Relaxed structures from a DFT study of the reaction Si2H6* → 2 SiH3* on Mo(110) precovered with 8.0 O per nm²

They can include metastable forms and reference structures, such as a clean host or a free molecule. Learned potentials proposed many of the starting structures, and made any amorphous part.

A slab (Mo64O9), relaxed in rev-vdW-DF2 with the first 32 atoms held:
73
Lattice="10.9074 0 0 -3.6358 10.2836 0 0 0 22.5" pbc="T T F"
Mo 0 0 6
Mo 2.727 0 6
Mo 5.454 0 6
Mo 8.181 0 6
Mo -0.909 2.571 6
Mo 1.818 2.571 6
Mo 4.545 2.571 6
Mo 7.272 2.571 6
Mo -1.818 5.142 6
Mo 0.909 5.142 6
Mo 3.636 5.142 6
Mo 6.363 5.142 6
Mo -2.727 7.713 6
Mo 0 7.713 6
Mo 2.727 7.713 6
Mo 5.454 7.713 6
Mo 0.909 1.285 8.226
Mo 3.636 1.285 8.226
Mo 6.363 1.285 8.226
Mo 9.089 1.285 8.226
Mo 0 3.856 8.226
Mo 2.727 3.856 8.226
Mo 5.454 3.856 8.226
Mo 8.181 3.856 8.226
Mo -0.909 6.427 8.226
Mo 1.818 6.427 8.226
Mo 4.545 6.427 8.226
Mo 7.272 6.427 8.226
Mo -1.818 8.998 8.226
Mo 0.909 8.998 8.226
Mo 3.636 8.998 8.226
Mo 6.363 8.998 8.226
Mo -0.011 7.726 10.434
Mo 5.431 7.72 10.43
Mo 10.885 0.009 10.474
Mo 1.803 2.585 10.476
Mo 4.528 2.579 10.494
Mo 7.249 2.587 10.482
Mo 9.983 2.582 10.503
Mo -1.82 5.146 10.456
Mo 0.883 5.172 10.465
Mo 3.612 5.168 10.453
Mo 6.346 5.164 10.453
Mo -2.711 7.709 10.482
Mo 2.691 7.736 10.46
Mo -0.909 10.276 10.471
Mo 1.818 10.277 10.462
Mo 4.537 10.28 10.496
Mo 1.837 6.382 12.56
Mo 4.505 6.459 12.597
Mo 7.137 6.474 12.563
Mo -1.785 9.021 12.582
Mo 3.615 1.342 12.667
Mo 6.323 1.357 12.719
Mo 9.039 1.354 12.738
Mo -0.116 3.858 12.668
Mo 2.525 3.91 12.67
Mo 5.319 3.945 12.669
Mo 7.98 3.898 12.709
Mo 3.705 9.041 12.691
Mo 6.436 9.02 12.693
Mo 0.916 1.277 12.761
Mo -0.947 6.433 12.776
Mo 0.949 9.077 12.752
O -1.52 4.858 13.848
O -0.408 8.038 13.846
O -0.424 2.268 13.899
O 2.308 2.315 13.875
O 7.695 2.301 13.922
O 4.967 2.365 13.853
O -3.052 9.884 13.896
O 5.109 9.93 13.881
O 2.344 9.96 13.891
